Relaxed crystal structures

SrHI (P4/nmm), relaxed in vdW-DF3-opt2:
{"group": "P4/nmm", "origin": 2, "cell": {"a": 4.298, "c": 8.204}, "sites": [["Sr", "2c", 0.25, 0.25, 0.1573], ["H", "2a", 0.75, 0.25, 0], ["I", "2c", 0.25, 0.25, 0.6638]]}

SrIF (P4/nmm), relaxed in vdW-DF3-opt2:
{"group": "P4/nmm", "origin": 2, "cell": {"a": 4.24, "c": 8.722}, "sites": [["Sr", "2c", 0.25, 0.25, 0.1531], ["F", "2a", 0.75, 0.25, 0], ["I", "2c", 0.25, 0.25, 0.6642]]}

SrBrF (P4/nmm), relaxed in vdW-DF3-opt2:
{"group": "P4/nmm", "origin": 2, "cell": {"a": 4.197, "c": 7.32}, "sites": [["Sr", "2c", 0.25, 0.25, 0.1865], ["F", "2a", 0.75, 0.25, 0], ["Br", "2c", 0.25, 0.25, 0.6467]]}

SrIBr (Pnma), relaxed in vdW-DF3-opt2:
{"group": "Pnma", "cell": {"a": 8.392, "b": 4.799, "c": 9.72}, "sites": [["Sr", "4c", 0.273, 0.25, 0.1273], ["Br", "4c", 0.1446, 0.25, 0.4346], ["I", "4c", 0.0268, 0.25, 0.8327]]}

SrSeF (Cmce), relaxed in vdW-DF3-opt2:
{"group": "Cmce", "cell": {"a": 13.409, "b": 6.217, "c": 6.208}, "sites": [["Sr", "8d", 0.1551, 0, 0], ["F", "8e", 0.25, 0.2416, 0.25], ["Se", "8f", 0, 0.3615, 0.1387]]}
